Relaxed surfaces of PrPd2Sn4 (Pnma)

Miller indices refer to the conventional cell with roughly a = 18.7 Å, b = 4.5 Å, c = 7.3 Å. A slab's termination, or an adsorbate's site, needn't be the most stable one. Unless it was free, the lattice is the bulk crystal's, which may come from another functional.

A (100) slab (8 Pd, 4 Pr and 16 Sn atoms), relaxed in r2SCAN+rVV10 with the first 13 atoms held:
28
Lattice="4.4893 0 0 0 7.2938 0 0 0 33.5628" pbc="T T F"
Sn 3.367 3.739 13.48
Pd 1.122 5.461 14.023
Sn 1.122 0.989 14.262
Sn 3.367 6.304 15.299
Pd 3.367 1.833 15.538
Sn 1.122 3.554 16.081
Pr 1.122 7.095 17.482
Sn 3.367 2.093 18.292
Sn 3.367 5.162 18.716
Pd 1.122 3.712 18.858
Pd 3.367 0.066 20.405
Sn 1.122 1.516 20.547
Sn 1.122 5.739 20.971
Pr 1.122 3.653 8.168
Sn 3.367 1.459 8.609
Sn 3.367 5.781 8.72
Pd 1.122 7.22 9.315
Pd 3.367 3.533 10.719
Sn 1.122 2.034 11.015
Sn 1.122 5.14 11.21
Pr 3.367 0.026 12.062
Pr 3.367 3.483 21.764
Sn 3.367 6.822 23.167
Pd 1.122 5.295 23.641
Sn 1.122 2.627 23.905
Pd 3.367 1.608 24.767
Sn 3.367 4.42 25.299
Sn 1.122 0.046 25.561

A (100) slab (16 Pd, 8 Pr and 32 Sn atoms), relaxed in r2SCAN+rVV10 with the first 28 atoms held:
56
Lattice="7.2938 0 0 0 8.9786 0 0 0 34.9642" pbc="T T F"
Sn 3.739 1.122 13.48
Sn 3.739 5.612 13.48
Pd 5.461 3.367 14.023
Pd 5.461 7.856 14.023
Sn 0.989 3.367 14.262
Sn 0.989 7.856 14.262
Sn 6.304 1.122 15.299
Sn 6.304 5.612 15.299
Pd 1.833 1.122 15.538
Pd 1.833 5.612 15.538
Sn 3.554 3.367 16.081
Sn 3.554 7.856 16.081
Pr 7.095 3.367 17.482
Pr 7.095 7.856 17.482
Sn 2.093 1.122 18.292
Sn 2.093 5.612 18.292
Sn 5.162 1.122 18.716
Sn 5.162 5.612 18.716
Pd 3.712 3.367 18.858
Pd 3.712 7.856 18.858
Pd 0.066 1.122 20.405
Pd 0.066 5.612 20.405
Sn 1.516 3.367 20.547
Sn 1.516 7.856 20.547
Sn 5.739 3.367 20.971
Sn 5.739 7.856 20.971
Pr 3.448 1.122 21.781
Pr 3.448 5.612 21.781
Pr 3.578 7.856 8.221
Sn 1.402 1.178 8.695
Sn 1.402 5.556 8.695
Sn 5.625 1.218 8.826
Sn 5.625 5.516 8.826
Pd 7.116 7.856 9.436
Pd 7.149 3.367 9.452
Pd 3.494 1.068 10.784
Pd 3.494 5.666 10.784
Sn 2.084 3.367 10.9
Sn 1.958 7.856 11.04
Sn 5.048 3.367 11.2
Sn 5.113 7.856 11.244
Pr 7.292 1.163 12.058
Pr 7.292 5.571 12.058
Sn 6.819 1.133 23.184
Sn 6.819 5.601 23.184
Sn 2.476 3.367 23.695
Pd 5.262 7.856 23.703
Pd 5.227 3.367 23.783
Sn 2.504 7.856 23.863
Pd 1.598 1.168 24.835
Pd 1.598 5.566 24.835
Sn 4.397 0.969 25.271
Sn 4.397 5.765 25.271
Sn 7.234 3.367 25.666
Sn 0.046 7.856 25.651
Pr 3.029 3.367 26.716
